Relaxed point defects in Ag2CdSiTeS3 (Cm)

Each is one defect in a periodic cell, named by the atoms that it adds and removes. Nearby atoms may have rearranged, and its site needn't be the most stable one. Unless it was free, the lattice is the bulk crystal's, which may come from another functional.

Pd in place of one Ag atom (Ag11Cd6PdS18Si6Te6, charge +1), relaxed in HSE06:
48
Lattice="8.126 -3.9693 -5.8899 -8.3459 3.9693 -5.9562 8.236 7.9386 0.0332" pbc="T T T"
S 1.76 2.315 -10.391
S 6.006 6.266 -10.339
Cd 1.896 0.029 -9.155
Si 1.798 3.971 -9.077
Si 5.939 8.008 -9.079
Cd 6.063 3.968 -8.976
S 4.125 -0.005 -7.837
S 0.112 4.039 -7.762
S 4.223 8.017 -7.836
S 8.275 3.793 -7.714
Te -4.523 3.965 -7.505
Te 3.736 4.036 -7.484
Te 7.858 7.948 -7.486
Te -0.389 7.986 -7.486
Te 11.916 3.988 -7.433
Te 7.763 -0.273 -7.345
Pd 7.506 -2.653 -6.285
Ag -0.5 10.439 -6.252
Ag 4.122 1.758 -5.967
Ag 8.135 5.647 -5.963
Ag 4.074 -1.691 -5.899
Ag 12.319 1.725 -5.881
Ag -0.035 2.251 -5.928
Ag 0.022 5.738 -5.856
Ag 4.031 6.307 -5.91
Ag 8.241 2.09 -5.823
Ag -4.187 6.155 -5.778
Ag 3.875 9.632 -5.824
S 2.027 1.79 -4.473
S -2.198 2.262 -4.537
S 6.141 -2.141 -4.442
S 10.264 1.747 -4.37
S 6.1 2.255 -4.401
S -2.074 5.65 -4.372
S 6.083 5.668 -4.44
S 10.177 6.267 -4.43
S 1.78 9.59 -4.432
S 2.005 6.152 -4.337
Cd 5.964 7.947 -3.258
Si 1.987 0.065 -3.243
Si -2.285 3.898 -3.174
Si 6.003 3.975 -3.134
Cd 10.311 4.01 -3.092
Si 1.844 7.912 -3.126
Cd 6.221 0.088 -3.014
Cd 2.078 3.925 -2.997
S 0.109 0.1 -2.114
S 4.345 3.909 -1.803

Pd in place of one Ag atom (Ag11Cd6PdS18Si6Te6, atomic moments summing to 0.8 μB), relaxed in HSE06:
48
Lattice="8.126 -3.9693 -5.8899 -8.3459 3.9693 -5.9562 8.236 7.9386 0.0332" pbc="T T T"
S 1.741 2.311 -10.4
S 5.952 6.228 -10.313
Cd 1.865 0.074 -9.107
Si 1.774 3.961 -9.081
Si 5.886 7.96 -9.055
Cd 6.037 3.978 -8.956
S 4.126 -0.002 -7.84
S 0.088 3.995 -7.771
S 4.178 7.98 -7.791
S 8.276 3.875 -7.715
Te -4.538 3.982 -7.524
Te 3.687 4.002 -7.461
Te 11.909 3.958 -7.461
Te 7.808 7.914 -7.461
Te -0.415 7.98 -7.507
Te 7.76 -0.253 -7.38
Pd 7.514 -2.685 -6.256
Ag -0.198 10.303 -5.973
Ag 4.17 -1.725 -5.947
Ag 4.127 1.72 -5.939
Ag 12.294 1.701 -5.88
Ag 8.224 2.058 -5.895
Ag -0.043 2.223 -5.915
Ag -0.034 5.739 -5.902
Ag 8.206 5.664 -5.865
Ag 4.025 6.264 -5.873
Ag -4.214 6.179 -5.807
Ag 3.949 9.672 -5.85
S 2.012 1.75 -4.469
S -2.184 2.265 -4.501
S 6.133 -2.198 -4.389
S 10.227 1.74 -4.37
S 6.108 2.241 -4.414
S -2.113 5.686 -4.397
S 6.075 5.665 -4.439
S 1.951 6.175 -4.366
S 10.267 6.228 -4.45
S 1.858 9.636 -4.418
Si 1.936 0.018 -3.232
Si -2.266 3.94 -3.171
Cd 6.066 7.953 -3.174
Si 5.987 3.963 -3.146
Cd 10.277 3.999 -3.079
Si 1.831 7.924 -3.135
Cd 6.191 0.045 -3.035
Cd 2.01 3.928 -3.022
S 0.148 -0.064 -2.064
S 4.3 3.916 -1.849

Pd in place of one Ag atom (Ag11Cd6PdS18Si6Te6, charge -1), relaxed in HSE06:
48
Lattice="8.126 -3.9693 -5.8899 -8.3459 3.9693 -5.9562 8.236 7.9386 0.0332" pbc="T T T"
S 1.723 2.356 -10.413
S 5.818 6.149 -10.256
Cd 1.812 0.135 -9.108
Si 1.743 3.999 -9.084
Si 5.815 7.922 -9.069
Cd 5.982 3.937 -8.909
S 4.116 0.039 -7.883
S 0.035 3.996 -7.804
S 4.111 7.988 -7.794
S 8.25 3.958 -7.728
Te -4.493 4.026 -7.618
Te 11.869 3.959 -7.471
Te 7.758 7.895 -7.479
Te -0.481 8.097 -7.482
Te 7.74 -0.244 -7.439
Te 3.632 4 -7.434
Pd 7.451 -2.795 -6.452
Ag 4.295 -1.702 -6.018
Ag 8.212 2.06 -5.98
Ag -0.078 5.809 -6.008
Ag 4.15 1.692 -5.928
Ag 12.226 1.686 -5.906
Ag -0.065 2.215 -5.943
Ag -4.256 6.202 -5.861
Ag 4.041 6.27 -5.862
Ag 3.984 9.747 -5.921
Ag 8.202 5.705 -5.785
Ag -0.162 10.423 -5.674
S 6.22 -2.323 -4.481
S 1.995 1.768 -4.509
S -2.197 2.297 -4.504
S -2.149 5.735 -4.452
S 10.358 6.245 -4.528
S 10.172 1.781 -4.361
S 6.127 2.275 -4.43
S 6.054 5.743 -4.392
S 1.894 6.232 -4.421
S 1.92 9.68 -4.409
Si 1.93 0.021 -3.281
Cd 6.194 -0.044 -3.175
Si -2.261 4.001 -3.206
Si 5.967 4.002 -3.162
Cd 1.958 3.981 -3.08
Cd 10.192 4.069 -3.08
Si 1.802 7.951 -3.149
Cd 6.147 8.113 -2.971
S 8.472 7.637 -2.056
S 4.246 3.934 -1.902

Pd in place of one Ag atom (Ag11Cd6PdS18Si6Te6, charge +3), loosely relaxed in HSE06:
48
Lattice="8.126 -3.9693 -5.8899 -8.3459 3.9693 -5.9562 8.236 7.9386 0.0332" pbc="T T T"
S 6.09 6.215 -10.343
S 1.057 2.543 -9.99
Si 1.922 4.404 -9.229
Si 5.888 7.95 -9.11
Cd 5.992 4.101 -8.933
Cd 1.927 -0.574 -8.768
S 0.054 3.603 -8.465
S 8.24 3.772 -7.794
S 4.213 7.929 -7.809
S 4.176 -0.053 -7.732
Te -0.304 7.872 -7.606
Te 3.607 3.972 -7.51
Te 11.842 4.076 -7.457
Te 7.799 7.949 -7.463
Te 7.918 -0.071 -7.356
Te -4.73 3.867 -7.441
Ag -3.462 5.952 -6.268
Ag -0.101 10.266 -6.161
Pd 8.369 -2.226 -6.018
Ag 12.601 1.865 -6.022
Ag -0.021 2.267 -5.999
Ag 8.026 5.562 -6.037
Ag 4.053 1.669 -5.894
Ag 4.121 6.219 -5.911
Ag 8.184 2.291 -5.751
Ag 4.075 9.508 -5.793
Ag 3.892 -1.684 -5.724
Ag -0.206 6.091 -5.594
S 10.39 2.017 -4.587
S 6.055 -2.305 -4.53
S -2.114 2.25 -4.502
S 1.863 9.492 -4.529
S 1.967 1.871 -4.441
S 6.043 2.232 -4.435
S 6.099 5.683 -4.391
S 2.007 6.112 -4.429
S 9.956 6.417 -4.394
S -2.185 5.668 -4.193
Cd 5.72 -0.074 -3.297
Si 1.781 0.19 -3.161
Si 1.829 7.826 -3.18
Si -2.248 3.836 -3.108
Si 6.009 3.951 -3.146
Cd 10.393 4.23 -3.125
Cd 5.984 7.944 -3.143
Cd 2.16 3.991 -3.031
S 0.007 0.295 -1.861
S 4.384 3.938 -1.784

Pd in place of one Ag atom (Ag11Cd6PdS18Si6Te6, charge +2, atomic moments summing to 0.8 μB), relaxed in HSE06:
48
Lattice="8.126 -3.9693 -5.8899 -8.3459 3.9693 -5.9562 8.236 7.9386 0.0332" pbc="T T T"
S 6.07 6.206 -10.344
S 1.116 2.503 -9.952
Si 1.953 4.373 -9.22
Si 5.864 7.952 -9.124
Cd 6.034 4.091 -8.924
Cd 1.873 -0.449 -8.845
S 0.084 3.61 -8.427
S 4.119 0.001 -7.786
S 8.286 3.89 -7.777
S 4.196 7.93 -7.81
Te -0.342 7.768 -7.617
Te -4.659 3.842 -7.499
Te 3.643 4.011 -7.481
Te 11.899 4.071 -7.482
Te 7.762 7.968 -7.466
Te 7.809 -0.054 -7.35
Ag -3.617 5.99 -6.249
Ag -0.077 10.107 -6.116
Ag 12.581 1.844 -6.029
Ag -0.042 2.307 -6.011
Ag 8.087 5.639 -5.963
Pd 8.329 -2.247 -5.938
Ag 3.986 1.67 -5.891
Ag 4.13 6.246 -5.866
Ag 3.937 -1.66 -5.822
Ag 8.189 2.254 -5.815
Ag 4.112 9.536 -5.806
Ag -0.181 6.014 -5.57
S 6.059 -2.314 -4.552
S 10.376 1.987 -4.584
S 6.028 2.25 -4.487
S -2.107 2.288 -4.48
S 1.908 9.525 -4.527
S 1.928 1.83 -4.412
S 6.111 5.692 -4.366
S 2.014 6.127 -4.404
S 10.047 6.365 -4.418
S -2.241 5.729 -4.25
Cd 5.792 -0.06 -3.344
Si 5.982 3.937 -3.164
Si 1.856 7.865 -3.173
Si 1.774 0.119 -3.147
Si -2.259 3.914 -3.112
Cd 10.367 4.195 -3.12
Cd 6.105 7.977 -3.096
Cd 2.026 3.972 -2.988
S 0.085 0.143 -1.819
S 4.33 3.947 -1.826
